Relaxed point defects in SrNb8O14 (Pbam)

Each is one defect in a periodic cell, named by the atoms that it adds and removes. Nearby atoms may have rearranged, and its site needn't be the most stable one. Unless it was free, the lattice is the bulk crystal's, which may come from another functional.

One interstitial C atom (CNb32O56Sr4), relaxed in PBEsol with the lattice free:
93
Lattice="-9.2289 -0.0046 -5.9414 9.2289 0.0046 -5.9414 -0.0051 -10.2435 5.9414" pbc="T T T"
Nb 1.085 -1.634 -8.96
O -2.452 -1.835 -8.913
O -4.612 -0.005 -8.911
O 0.003 -0.002 -8.919
Nb -1.231 -5.93 -7.392
Nb 1.232 -4.318 -7.392
O -2.382 -4.247 -7.415
O -4.575 -2.597 -7.417
O 0.069 -2.549 -7.424
O 2.211 -0.878 -7.408
Nb -3.461 -0.79 -7.326
Nb 5.778 -0.785 -7.332
Nb 1.11 -6.892 -5.948
O -2.446 -6.666 -5.948
C 0 -5.124 -5.948
O 2.446 -3.583 -5.948
Nb -1.11 -3.356 -5.948
Nb -5.707 -1.691 -5.948
Nb 3.511 -1.679 -5.948
O -2.149 -1.586 -5.948
O 7.045 -1.56 -5.948
Sr 9.153 -0.044 -5.948
Nb -3.461 -0.79 -4.569
Nb 5.778 -0.785 -4.564
O -2.211 -9.371 -4.487
O -0.069 -7.699 -4.471
O 4.575 -7.652 -4.479
O 2.383 -6.002 -4.48
Nb -1.231 -5.93 -4.503
Nb 1.232 -4.318 -4.503
O -2.382 -4.247 -4.48
O 6.823 -4.241 -4.489
O -4.575 -2.597 -4.479
O 4.644 -2.589 -4.494
O -9.182 -2.536 -4.493
O 0.069 -2.549 -4.471
O -7.007 -0.894 -4.478
O 2.211 -0.878 -4.487
O 2.452 -8.414 -2.983
O -2.171 -6.939 -3
O 7.058 -6.935 -2.955
Nb -5.652 -6.824 -2.994
Nb 3.577 -6.819 -2.96
O -4.614 -5.127 -2.977
O 0 -5.124 -2.976
O 4.615 -5.122 -2.977
Nb -3.577 -3.429 -2.96
Nb 5.652 -3.425 -2.994
O -7.058 -3.314 -2.955
O 2.171 -3.309 -3
O -2.452 -1.835 -2.983
O -4.612 -0.005 -2.985
O 0.003 -0.002 -2.977
Nb -1.085 -8.615 -2.935
Nb 1.085 -1.634 -2.935
O -2.222 -9.359 -1.476
O 7.018 -9.366 -1.467
O -4.654 -7.656 -1.475
O -0.047 -7.717 -1.462
O 4.585 -7.655 -1.461
O 9.16 -7.695 -1.483
O -6.846 -6.006 -1.474
O 2.406 -6.003 -1.465
O -2.406 -4.246 -1.465
O -4.585 -2.594 -1.461
O 0.047 -2.532 -1.462
O 2.222 -0.889 -1.476
Nb -5.768 -9.463 -1.385
Nb 3.452 -9.459 -1.39
Nb -1.165 -5.904 -1.374
Nb 1.166 -4.345 -1.374
Sr 0.076 -10.2 -0.006
O -7.08 -8.668 -0.006
O 2.184 -8.684 -0.006
Nb -3.521 -8.562 -0.006
Nb 5.718 -8.565 -0.006
Nb 1.104 -6.816 -0.006
O -2.434 -6.687 -0.006
Sr -4.527 -5.135 -0.006
Sr 4.528 -5.114 -0.006
O 2.434 -3.561 -0.006
Nb -1.104 -3.432 -0.006
Nb -5.768 -9.463 1.372
Nb 3.452 -9.459 1.377
O -0.047 -7.717 1.449
O 4.585 -7.655 1.448
Nb -1.165 -5.904 1.361
Nb 1.166 -4.345 1.361
O -2.222 -9.359 1.464
O 2.406 -6.003 1.452
Nb -1.085 -8.615 2.923
O 2.452 -8.414 2.97
O 0 -5.124 2.963
